Relaxed structures: I41/amd Sn(110) on Fm-3m LaS(100)

5 cells of Sn(110) on 4 of LaS(100), with [1-10] along [011]; the film is strained by +4.2% and +0.5% in the plane and −1.3% along its normal. The learned potential PET-MAD placed the film on the substrate, for up to three pairs of terminations. DFT then relaxed up to 6 Å on each side of the interface, with the rest of the substrate held and the rest of the film rigid, and the same atoms of each slab alone.

The interface (La16S16Sn30), relaxed in r2SCAN+rVV10:
62
Lattice="-8.2953 0 0 -4.1477 -8.2953 0 0 0 35.84" pbc="T T F"
S -8.297 -8.29 6.84
S -4.149 -8.29 6.84
S -8.297 -4.142 6.84
S -4.149 -4.142 6.84
La -10.371 -6.216 7.087
La -6.224 -6.216 7.087
La -6.224 -2.068 7.087
La -2.076 -2.068 7.087
La -8.295 -8.291 9.884
La -4.148 -8.291 9.884
S -10.371 -6.217 9.893
S -6.223 -6.217 9.893
La -8.295 -4.144 9.884
La -4.148 -4.144 9.884
S -6.223 -2.069 9.893
S -2.076 -2.069 9.893
La -10.363 -6.22 12.764
La -6.215 -6.219 12.762
La -6.218 -2.073 12.762
La -2.065 -2.071 12.764
S -12.437 -8.292 12.914
S -8.291 -4.148 12.921
S -4.141 -4.143 12.877
S -4.144 -0.001 12.885
S -10.364 -6.222 15.649
S -6.167 -2.069 15.65
S -2.107 -2.083 15.648
S -6.207 -6.223 15.654
La -8.278 -8.248 15.88
La -4.13 -4.191 15.861
La -8.278 -4.105 15.982
La -8.277 -0.056 15.96
Sn -8.454 -2.147 18.902
Sn -4.271 -7.094 19.012
Sn -8.492 -5.565 18.965
Sn -4.212 -3.818 19.124
Sn -4.264 -0.524 19.1
Sn -6.616 -4.042 20.807
Sn -6.61 -0.746 20.836
Sn -6.54 -7.31 20.889
Sn -10.692 -5.729 20.895
Sn -2.336 -2.331 20.888
Sn -8.665 -3.571 23.048
Sn -8.662 -6.884 23.071
Sn -4.535 -5.167 23.058
Sn -4.519 -1.893 23.057
Sn -0.378 -0.242 23.051
Sn -10.783 -7.61 25.037
Sn -6.636 -5.951 25.037
Sn -2.488 -4.292 25.037
Sn -6.636 -2.633 25.037
Sn -2.488 -0.974 25.037
Sn -4.562 -6.798 27.119
Sn -8.71 -5.139 27.119
Sn -4.562 -3.479 27.119
Sn -8.71 -1.82 27.119
Sn -4.562 -0.161 27.119
Sn -6.641 -7.609 29.068
Sn -10.789 -5.95 29.068
Sn -6.641 -4.291 29.068
Sn -2.493 -2.632 29.068
Sn -6.641 -0.973 29.068

The strained slab of I41/amd Sn(110) alone (Sn30), relaxed in r2SCAN+rVV10:
30
Lattice="-8.2953 0 0 -4.1477 -8.2953 0 0 0 23.04" pbc="T T F"
Sn -4.131 -7.253 6.509
Sn -8.277 -5.6 6.513
Sn -4.127 -3.938 6.509
Sn -8.273 -2.272 6.509
Sn -4.13 -0.611 6.507
Sn -6.471 -7.329 8.374
Sn -10.622 -5.671 8.373
Sn -6.472 -4.01 8.369
Sn -2.326 -2.348 8.366
Sn -6.472 -0.687 8.37
Sn -8.629 -7.05 10.538
Sn -4.483 -5.389 10.536
Sn -8.632 -3.73 10.533
Sn -4.484 -2.074 10.534
Sn -0.335 -0.416 10.536
Sn -10.938 -7.287 12.505
Sn -6.791 -5.627 12.505
Sn -2.643 -3.968 12.505
Sn -6.791 -2.309 12.505
Sn -2.643 -0.65 12.505
Sn -8.865 -8.133 14.586
Sn -4.717 -6.474 14.586
Sn -8.865 -4.815 14.586
Sn -4.717 -3.156 14.586
Sn -8.865 -1.497 14.586
Sn -6.796 -7.286 16.536
Sn -10.944 -5.627 16.536
Sn -6.796 -3.968 16.536
Sn -2.648 -2.309 16.536
Sn -6.796 -0.65 16.536
